Relaxed surfaces of GaLiCr4C2 (Pmma)

Miller indices refer to the conventional cell with roughly a = 13.0 Å, b = 2.9 Å, c = 5.0 Å. A slab's termination, or an adsorbate's site, needn't be the most stable one. Unless it was free, the lattice is the bulk crystal's, which may come from another functional.

A (100) slab (8 C, 16 Cr, 4 Ga and 4 Li atoms), relaxed in r2SCAN with the first 12 atoms held:
32
Lattice="5.7253 0 0 2.8523 4.9642 0 0 0 25.141" pbc="T T F"
C 2.86 0.005 10.392
C 4.293 2.474 10.392
C 7.148 2.487 10.392
C 2.857 4.956 10.392
Cr 2.856 1.674 11.497
Cr 5.743 1.681 11.493
Cr 4.307 4.163 11.493
Cr 7.145 4.157 11.497
Ga 1.327 0.768 13.644
Li 4.273 0.816 13.644
Li 2.837 3.298 13.644
Ga 5.616 3.25 13.644
Li 5.748 1.612 6.903
Li 4.311 4.094 6.903
Ga 2.802 1.586 7.243
Ga 7.091 4.068 7.243
Cr 1.406 0.84 9.293
Cr 4.275 0.823 9.299
Cr 2.839 3.305 9.299
Cr 5.694 3.322 9.293
Cr 5.739 1.675 15.784
Cr 4.303 4.157 15.784
Cr 2.899 1.636 15.855
Cr 7.188 4.118 15.855
C 5.697 0.049 16.931
C 4.261 2.531 16.931
C 2.836 0 16.963
C 7.124 2.482 16.963
Cr 1.365 0.825 17.96
Cr 5.654 3.307 17.96
Cr 4.274 0.832 18.164
Cr 2.837 3.314 18.164
